Relaxed structures from a DFT study of SiCl2F adsorbed on Si-terminated hexagonal MoSi2(10-11)

They can include metastable forms and reference structures, such as a clean host or a free molecule. Learned potentials proposed many of the starting structures, and made any amorphous part.

A slab (Cl2FMo18Si43), relaxed in rev-vdW-DF2 with the first 27 atoms held:
64
Lattice="10.3614 0 0 -1.1248 10.3002 0 0 0 22.5" pbc="T T F"
Si 4.466 0.665 6
Si 9.451 2.389 6.018
Si 7.545 4.098 6
Si 2.169 5.822 6.018
Si 0.262 7.532 6
Si 5.248 9.255 6.018
Si 1.502 1.751 6.596
Si 4.58 5.184 6.596
Si 7.659 8.617 6.596
Si 7.383 1.099 7.139
Mo 5.476 2.832 7.148
Si 0.1 4.532 7.139
Mo 8.555 6.265 7.148
Si 3.179 7.965 7.139
Mo 1.273 9.699 7.148
Mo 9.818 0.487 7.717
Mo 2.536 3.92 7.717
Mo 5.614 7.354 7.717
Si 3.408 1.566 8.296
Mo 8.417 3.292 8.287
Si 6.487 4.999 8.296
Mo 1.134 6.726 8.287
Si -0.796 8.433 8.296
Mo 4.213 10.159 8.287
Si 0.491 2.657 8.839
Si 3.57 6.09 8.839
Si 6.649 9.524 8.839
Si 1.398 0.37 9.37
Si 6.372 2.105 9.433
Si 4.45 3.81 9.381
Si 9.443 5.533 9.433
Si 7.552 7.235 9.377
Si 2.164 8.967 9.425
Si 8.788 1.465 10.044
Si 1.49 4.916 10.088
Si 4.571 8.336 10.072
Mo 2.358 2.557 10.47
Mo 5.422 5.98 10.479
Mo 8.509 9.419 10.48
Si 4.277 0.841 10.598
Si 7.351 4.274 10.62
Si 0.069 7.7 10.585
Mo 6.708 0.187 11.139
Mo 9.801 3.611 11.172
Mo 2.499 7.061 11.18
Mo 8.34 6.489 11.619
Mo 1.062 9.913 11.61
Mo 5.279 3.038 11.71
Si 0.31 1.259 11.818
Si 3.405 4.724 11.854
Si 6.473 8.149 11.854
Si 7.733 2.333 12.176
Si 0.372 5.848 12.238
Si 3.472 9.258 12.211
Si 3.089 1.695 12.807
Si 1.507 3.485 12.824
Si 6.289 5.249 12.842
Si 4.568 6.922 12.831
Si 9.393 8.612 12.838
Si 8.761 0.003 12.852
Si 5.535 2.557 14.212
F 7.07 2.826 14.756
Cl 5.353 0.571 14.967
Cl 4.43 3.672 15.588

A slab (Cl2FMo18Si43), relaxed in rev-vdW-DF2 with the first 27 atoms held:
64
Lattice="10.3614 0 0 -1.1248 10.3002 0 0 0 22.5" pbc="T T F"
Si 4.466 0.665 6
Si 9.451 2.389 6.018
Si 7.545 4.098 6
Si 2.169 5.822 6.018
Si 0.262 7.532 6
Si 5.248 9.255 6.018
Si 1.502 1.751 6.596
Si 4.58 5.184 6.596
Si 7.659 8.617 6.596
Si 7.383 1.099 7.139
Mo 5.476 2.832 7.148
Si 0.1 4.532 7.139
Mo 8.555 6.265 7.148
Si 3.179 7.965 7.139
Mo 1.273 9.699 7.148
Mo 9.818 0.487 7.717
Mo 2.536 3.92 7.717
Mo 5.614 7.354 7.717
Si 3.408 1.566 8.296
Mo 8.417 3.292 8.287
Si 6.487 4.999 8.296
Mo 1.134 6.726 8.287
Si -0.796 8.433 8.296
Mo 4.213 10.159 8.287
Si 0.491 2.657 8.839
Si 3.57 6.09 8.839
Si 6.649 9.524 8.839
Si 1.398 0.368 9.373
Si 6.37 2.103 9.434
Si 4.451 3.812 9.365
Si 9.441 5.531 9.431
Si 7.552 7.232 9.375
Si 2.165 8.967 9.424
Si 8.79 1.461 10.039
Si 1.492 4.912 10.084
Si 4.574 8.337 10.072
Mo 2.361 2.554 10.479
Mo 5.424 5.978 10.475
Mo 8.51 9.416 10.479
Si 4.278 0.836 10.592
Si 7.351 4.26 10.635
Si 0.069 7.699 10.582
Mo 6.714 0.187 11.152
Mo 9.804 3.614 11.17
Mo 2.499 7.064 11.175
Mo 8.342 6.482 11.617
Mo 1.062 9.912 11.615
Mo 5.266 3.036 11.678
Si 0.301 1.262 11.82
Si 3.4 4.724 11.848
Si 6.472 8.138 11.852
Si 0.378 5.848 12.23
Si 3.475 9.261 12.207
Si 7.734 2.334 12.253
Si 3.079 1.699 12.828
Si 1.51 3.496 12.823
Si 6.278 5.256 12.828
Si 4.551 6.919 12.827
Si 9.401 8.594 12.833
Si 7.654 10.27 12.831
Si 5.635 2.49 14.071
F 7.459 2.591 14.177
Cl 5.549 0.603 15.006
Cl 5.144 3.734 15.659

A slab (Cl2FMo18Si43), relaxed in rev-vdW-DF2 with the first 27 atoms held:
64
Lattice="10.3614 0 0 -1.1248 10.3002 0 0 0 22.5" pbc="T T F"
Si 4.466 0.665 6
Si 9.451 2.389 6.018
Si 7.545 4.098 6
Si 2.169 5.822 6.018
Si 0.262 7.532 6
Si 5.248 9.255 6.018
Si 1.502 1.751 6.596
Si 4.58 5.184 6.596
Si 7.659 8.617 6.596
Si 7.383 1.099 7.139
Mo 5.476 2.832 7.148
Si 0.1 4.532 7.139
Mo 8.555 6.265 7.148
Si 3.179 7.965 7.139
Mo 1.273 9.699 7.148
Mo 9.818 0.487 7.717
Mo 2.536 3.92 7.717
Mo 5.614 7.354 7.717
Si 3.408 1.566 8.296
Mo 8.417 3.292 8.287
Si 6.487 4.999 8.296
Mo 1.134 6.726 8.287
Si -0.796 8.433 8.296
Mo 4.213 10.159 8.287
Si 0.491 2.657 8.839
Si 3.57 6.09 8.839
Si 6.649 9.524 8.839
Si 1.388 0.372 9.373
Si 6.361 2.109 9.437
Si 4.47 3.807 9.369
Si 9.435 5.541 9.425
Si 7.545 7.234 9.376
Si 2.159 8.973 9.432
Si 8.768 1.481 10.092
Si 1.482 4.917 10.08
Si 4.563 8.35 10.087
Mo 2.337 2.56 10.473
Mo 5.423 5.993 10.464
Mo 8.497 9.419 10.469
Si 4.268 0.851 10.587
Si 7.349 4.24 10.639
Si 0.07 7.71 10.595
Mo 9.799 3.64 11.15
Mo 6.702 0.193 11.176
Mo 2.504 7.063 11.187
Mo 5.247 3.065 11.6
Mo 8.337 6.48 11.62
Mo 1.046 9.927 11.617
Si 0.301 1.288 11.837
Si 3.391 4.715 11.809
Si 6.475 8.141 11.836
Si 0.384 5.835 12.226
Si 3.454 9.305 12.234
Si 7.653 2.383 12.39
Si 3.232 1.739 12.838
Si 1.487 3.443 12.818
Si 6.261 5.175 12.809
Si 4.559 6.888 12.818
Si 9.379 8.6 12.828
Si 7.641 10.286 12.801
Si 7.926 2.567 14.739
F 7.491 4.013 15.298
Cl 9.816 2.281 15.524
Cl 6.652 1.212 15.635

A slab (Cl2FMo18Si43), relaxed in rev-vdW-DF2 with the first 27 atoms held:
64
Lattice="10.3614 0 0 -1.1248 10.3002 0 0 0 22.5" pbc="T T F"
Si 4.466 0.665 6
Si 9.451 2.389 6.018
Si 7.545 4.098 6
Si 2.169 5.822 6.018
Si 0.262 7.532 6
Si 5.248 9.255 6.018
Si 1.502 1.751 6.596
Si 4.58 5.184 6.596
Si 7.659 8.617 6.596
Si 7.383 1.099 7.139
Mo 5.476 2.832 7.148
Si 0.1 4.532 7.139
Mo 8.555 6.265 7.148
Si 3.179 7.965 7.139
Mo 1.273 9.699 7.148
Mo 9.818 0.487 7.717
Mo 2.536 3.92 7.717
Mo 5.614 7.354 7.717
Si 3.408 1.566 8.296
Mo 8.417 3.292 8.287
Si 6.487 4.999 8.296
Mo 1.134 6.726 8.287
Si -0.796 8.433 8.296
Mo 4.213 10.159 8.287
Si 0.491 2.657 8.839
Si 3.57 6.09 8.839
Si 6.649 9.524 8.839
Si 1.401 0.371 9.357
Si 6.339 2.117 9.418
Si 4.457 3.797 9.4
Si 9.443 5.531 9.422
Si 7.546 7.23 9.364
Si 2.171 8.966 9.415
Si 8.726 1.475 10.004
Si 1.493 4.905 10.088
Si 4.574 8.339 10.074
Mo 2.353 2.527 10.54
Mo 5.421 5.987 10.475
Mo 8.515 9.427 10.479
Si 7.346 4.264 10.591
Si 0.07 7.68 10.558
Si 4.262 0.825 10.683
Mo 6.736 0.198 11.098
Mo 9.779 3.641 11.14
Mo 2.502 7.053 11.186
Mo 5.344 3.059 11.641
Mo 8.329 6.495 11.601
Mo 1.004 9.869 11.587
Si 0.139 1.257 11.728
Si 3.426 4.692 11.837
Si 6.446 8.147 11.848
Si 7.742 2.358 12.197
Si 0.35 5.887 12.248
Si 3.451 9.231 12.289
Si 1.434 3.609 12.807
Si 6.325 5.208 12.824
Si 4.562 6.867 12.843
Si 9.343 8.571 12.823
Si 7.599 10.288 12.84
Si 2.13 1.428 13.096
Cl 4.696 2.106 14.112
Si 3.733 10.216 14.395
F 2.553 9.994 15.463
Cl 5.447 9.995 15.516

A slab (Cl2FMo18Si43), relaxed in rev-vdW-DF2 with the first 27 atoms held:
64
Lattice="10.3614 0 0 -1.1248 10.3002 0 0 0 22.5" pbc="T T F"
Si 4.466 0.665 6
Si 9.451 2.389 6.018
Si 7.545 4.098 6
Si 2.169 5.822 6.018
Si 0.262 7.532 6
Si 5.248 9.255 6.018
Si 1.502 1.751 6.596
Si 4.58 5.184 6.596
Si 7.659 8.617 6.596
Si 7.383 1.099 7.139
Mo 5.476 2.832 7.148
Si 0.1 4.532 7.139
Mo 8.555 6.265 7.148
Si 3.179 7.965 7.139
Mo 1.273 9.699 7.148
Mo 9.818 0.487 7.717
Mo 2.536 3.92 7.717
Mo 5.614 7.354 7.717
Si 3.408 1.566 8.296
Mo 8.417 3.292 8.287
Si 6.487 4.999 8.296
Mo 1.134 6.726 8.287
Si -0.796 8.433 8.296
Mo 4.213 10.159 8.287
Si 0.491 2.657 8.839
Si 3.57 6.09 8.839
Si 6.649 9.524 8.839
Si 1.387 0.367 9.376
Si 6.363 2.106 9.432
Si 4.467 3.806 9.372
Si 9.44 5.542 9.437
Si 7.548 7.241 9.37
Si 2.153 8.975 9.424
Si 8.767 1.485 10.088
Si 1.485 4.917 10.099
Si 4.561 8.351 10.08
Mo 2.339 2.553 10.468
Mo 5.415 5.993 10.476
Mo 8.5 9.427 10.463
Si 4.275 0.843 10.594
Si 7.347 4.283 10.587
Si 0.067 7.674 10.635
Mo 6.708 0.197 11.188
Mo 9.781 3.627 11.179
Mo 2.516 7.076 11.152
Mo 5.25 3.058 11.616
Mo 8.326 6.498 11.601
Mo 1.053 9.912 11.617
Si 0.316 1.272 11.837
Si 3.384 4.721 11.838
Si 6.467 8.146 11.811
Si 7.657 2.437 12.235
Si 3.464 9.272 12.225
Si 0.359 5.827 12.394
Si 8.767 0.018 12.82
Si 3.223 1.731 12.827
Si 1.482 3.413 12.797
Si 6.311 5.169 12.838
Si 4.566 6.873 12.824
Si 9.34 8.603 12.803
Si 0.815 5.966 14.72
F 2.319 5.574 15.136
Cl 0.553 7.827 15.585
Cl -0.437 4.652 15.702
